Relaxed structures: Pbam Pb3O4(100) on Fm-3m SrF2(111)

2 cells of Pb3O4(100) on 5 of SrF2(111), with [001] along [1-21]; the film is strained by +3.3% and +2.8% in the plane and −1.6% along its normal. The learned potential PET-MAD placed the film on the substrate, for up to three pairs of terminations. DFT then relaxed up to 6 Å on each side of the interface, with the rest of the substrate held and the rest of the film rigid, and the same atoms of each slab alone.

The interface (60 F, 56 O, 42 Pb and 30 Sr atoms), relaxed in r2SCAN+rVV10:
188
Lattice="0 7.0715 0 -10.2068 -3.5358 0 0 0 56" pbc="T T F"
F -10.202 -3.534 6.976
F -8.161 0.002 6.976
F -4.078 0.002 6.976
F -6.12 3.538 6.976
F -2.037 3.538 6.976
Sr -8.164 -2.358 7.792
Sr -10.205 1.178 7.792
Sr -6.122 1.178 7.792
Sr -2.039 1.178 7.792
Sr -4.081 4.714 7.792
F -10.203 -1.179 8.63
F -6.12 -1.179 8.63
F -8.162 2.357 8.63
F -4.079 2.357 8.63
F -2.038 5.893 8.63
F -8.164 -2.356 10.268
F -10.205 1.18 10.268
F -6.123 1.18 10.268
F -2.04 1.18 10.268
F -4.081 4.716 10.268
Sr -6.126 -1.178 11.108
Sr -8.168 2.357 11.108
Sr -4.085 2.357 11.108
Sr -0.002 2.357 11.108
Sr -2.043 5.893 11.108
F -8.165 0 11.944
F -4.083 0 11.944
F 0 0 11.944
F -6.124 3.536 11.944
F -2.041 3.536 11.944
F -6.124 -1.179 13.611
F -8.165 2.357 13.611
F -4.083 2.357 13.611
F 0 2.357 13.611
F -2.041 5.893 13.611
Sr -8.165 0 14.445
Sr -4.083 0 14.445
Sr 0 0 14.445
Sr -6.124 3.536 14.445
Sr -2.041 3.536 14.445
F -8.165 -2.357 15.278
F -6.124 1.179 15.278
F -2.041 1.179 15.278
F -4.083 4.714 15.278
F 0 4.714 15.278
F -8.165 0 16.945
F -4.083 0 16.945
F 0 0 16.945
F -6.124 3.536 16.945
F -2.041 3.536 16.945
Sr -8.165 -2.357 17.778
Sr -6.124 1.179 17.778
Sr -2.041 1.179 17.778
Sr -4.083 4.714 17.778
Sr 0 4.714 17.778
F -6.124 -1.179 18.611
F -8.165 2.357 18.611
F -4.083 2.357 18.611
F 0 2.357 18.611
F -2.041 5.893 18.611
F -8.165 -2.357 20.278
F -6.124 1.179 20.278
F -2.041 1.179 20.278
F -4.083 4.714 20.278
F 0 4.714 20.278
Sr -6.116 -1.176 21.088
Sr -4.085 2.336 21.11
Sr -8.181 2.371 21.054
Sr -0.016 2.38 21.148
Sr -2.019 5.873 21.162
F -8.164 0.004 21.932
F -6.137 3.548 21.9
F -4.039 -0.058 21.963
F -0.016 0.074 21.996
F -2.081 3.497 21.996
F -8.182 2.382 23.441
F -6.161 -1.163 23.554
F -4.236 2.273 23.562
F -1.864 5.721 23.72
F -10.177 -0.959 23.756
Sr -6.235 3.497 24.341
Sr -8.062 0.09 24.407
Sr -10.148 -3.401 24.512
Sr -4.049 -0.121 24.452
Sr -2.246 3.426 24.541
F -2.083 1.106 24.9
F -4.304 4.605 25.121
F -8.086 -2.203 25.361
F -6.019 1.106 25.45
F -8.87 1.945 25.826
O -0.789 4.283 26.924
O -3.443 -0.792 26.968
O -3.401 2.636 26.985
O -0.484 0.732 27.084
Pb -5.616 -0.867 27.922
Pb -2.488 0.86 27.939
Pb -5.57 2.624 27.875
Pb -9.73 -0.998 28
Pb -9.649 2.429 27.981
Pb -2.572 4.427 28.018
O -4.535 0.9 28.93
O -4.502 4.438 28.955
O -1.546 2.548 29.085
O -1.638 6.116 29.108
O -6.681 -0.887 30.192
O -6.686 2.639 30.198
O -9.502 -2.637 30.291
O -9.542 0.846 30.353
Pb -4.481 2.637 31.244
Pb -4.464 -0.887 31.258
Pb -7.59 0.872 31.291
Pb -7.582 4.409 31.281
Pb -0.493 6.181 31.349
Pb -0.5 2.623 31.389
O -5.643 0.881 32.276
O -5.643 4.417 32.276
O -8.484 -0.898 32.388
O -8.484 2.637 32.388
O -3.371 -0.903 33.548
O -3.371 2.632 33.548
O -0.538 0.874 33.663
O -0.538 4.41 33.663
Pb -5.614 -0.89 34.591
Pb -2.479 0.874 34.646
Pb -5.614 2.646 34.591
Pb -2.479 4.41 34.646
Pb -9.555 -0.896 34.697
Pb -9.555 2.64 34.697
O -4.421 0.87 35.63
O -4.421 4.405 35.63
O -1.584 2.65 35.744
O -1.584 6.185 35.744
O -6.689 -0.882 36.9
O -6.689 2.654 36.9
O -9.527 -2.664 37.011
O -9.527 0.871 37.011
Pb -4.451 -0.889 37.941
Pb -4.451 2.646 37.941
Pb -7.585 0.875 37.997
Pb -0.516 2.646 38.045
Pb -7.585 4.411 37.997
Pb -0.516 6.182 38.045
O -5.643 0.881 38.977
O -5.643 4.417 38.977
O -8.484 -0.898 39.09
O -8.484 2.637 39.09
O -3.371 -0.903 40.249
O -3.371 2.632 40.249
O -0.538 0.874 40.364
O -0.538 4.41 40.364
Pb -5.614 -0.89 41.292
Pb -2.479 0.874 41.348
Pb -5.614 2.646 41.292
Pb -2.479 4.41 41.348
Pb -9.555 -0.896 41.398
Pb -9.555 2.64 41.398
O -4.421 0.87 42.331
O -4.421 4.405 42.331
O -1.584 2.65 42.445
O -1.584 6.185 42.445
O -6.689 -0.882 43.601
O -6.689 2.654 43.601
O -9.527 -2.664 43.712
O -9.527 0.871 43.712
Pb -4.447 -0.889 44.668
Pb -7.576 0.88 44.699
Pb -4.447 2.647 44.668
Pb -0.515 2.644 44.716
Pb -7.576 4.416 44.699
Pb -0.515 6.18 44.716
O -5.65 0.879 45.689
O -5.65 4.414 45.689
O -8.489 -0.895 45.791
O -8.489 2.641 45.791
O -3.365 -0.894 46.933
O -3.365 2.642 46.933
O -0.397 0.865 47.023
O -0.397 4.4 47.023
Pb -9.509 -0.904 48.012
Pb -9.509 2.631 48.012
Pb -5.368 -0.895 48.073
Pb -2.365 0.869 48.081
Pb -5.368 2.641 48.073
Pb -2.365 4.405 48.081
O -4.29 0.874 48.98
O -1.433 2.636 48.976
O -4.29 4.41 48.98
O -1.433 6.172 48.976

The strained slab of Pbam Pb3O4(100) alone (56 O and 42 Pb atoms), relaxed in r2SCAN+rVV10:
98
Lattice="0 7.0715 0 -10.2068 -3.5358 0 0 0 35.84" pbc="T T F"
O -3.513 -0.884 6.948
O -0.685 0.884 6.936
O -3.513 2.652 6.948
O -0.686 4.42 6.937
Pb -9.811 -0.882 7.852
Pb -5.634 -0.885 7.879
Pb -2.591 0.884 7.857
Pb -9.811 2.654 7.852
Pb -5.634 2.651 7.879
Pb -2.592 4.42 7.857
O -4.558 0.883 8.892
O -4.559 4.419 8.893
O -1.59 2.651 8.996
O -1.59 6.186 8.995
O -6.676 -0.89 10.136
O -6.676 2.646 10.136
O -9.515 -2.663 10.233
O -9.515 0.872 10.232
Pb -4.461 -0.89 11.191
Pb -7.589 0.874 11.213
Pb -4.461 2.646 11.191
Pb -7.589 4.41 11.214
Pb -0.497 2.64 11.27
Pb -0.497 6.176 11.27
O -5.642 0.881 12.202
O -5.642 4.417 12.202
O -8.483 -0.899 12.314
O -8.483 2.637 12.314
O -3.37 -0.904 13.474
O -3.37 2.632 13.474
O -0.537 0.874 13.589
O -0.537 4.41 13.589
Pb -5.614 -0.89 14.517
Pb -5.614 2.646 14.517
Pb -9.555 -0.896 14.623
Pb -2.478 0.874 14.572
Pb -9.555 2.639 14.623
Pb -2.478 4.409 14.572
O -4.42 0.869 15.555
O -4.42 4.405 15.555
O -1.583 2.649 15.67
O -1.583 6.185 15.67
O -6.688 -0.883 16.825
O -6.688 2.653 16.825
O -9.526 -2.665 16.936
O -9.526 0.871 16.936
Pb -4.45 -0.89 17.866
Pb -7.584 0.875 17.923
Pb -4.45 2.646 17.866
Pb -7.584 4.411 17.923
Pb -0.515 2.645 17.971
Pb -0.515 6.181 17.971
O -5.642 0.881 18.903
O -5.642 4.417 18.903
O -8.483 -0.899 19.015
O -8.483 2.637 19.015
O -3.37 -0.904 20.175
O -3.37 2.632 20.175
O -0.537 0.874 20.29
O -0.537 4.41 20.29
Pb -5.614 -0.89 21.218
Pb -5.614 2.646 21.218
Pb -9.555 -0.896 21.324
Pb -2.478 0.874 21.273
Pb -9.555 2.639 21.324
Pb -2.478 4.409 21.273
O -4.42 0.869 22.256
O -4.42 4.405 22.256
O -1.583 2.649 22.371
O -1.583 6.185 22.371
O -6.688 -0.883 23.526
O -6.688 2.653 23.526
O -9.526 -2.665 23.638
O -9.526 0.871 23.638
Pb -4.446 -0.889 24.593
Pb -7.575 0.879 24.625
Pb -4.446 2.647 24.593
Pb -0.514 2.644 24.642
Pb -7.575 4.415 24.625
Pb -0.514 6.18 24.642
O -5.649 0.878 25.614
O -5.649 4.414 25.614
O -8.488 -0.895 25.716
O -8.488 2.64 25.716
O -3.364 -0.895 26.858
O -0.396 0.864 26.949
O -3.364 2.641 26.858
O -0.396 4.4 26.949
Pb -9.508 -0.905 27.938
Pb -9.508 2.631 27.938
Pb -5.367 -0.895 27.999
Pb -2.364 0.869 28.007
Pb -5.367 2.641 27.999
Pb -2.364 4.404 28.007
O -4.289 0.873 28.905
O -1.433 2.635 28.901
O -4.289 4.409 28.905
O -1.433 6.171 28.901
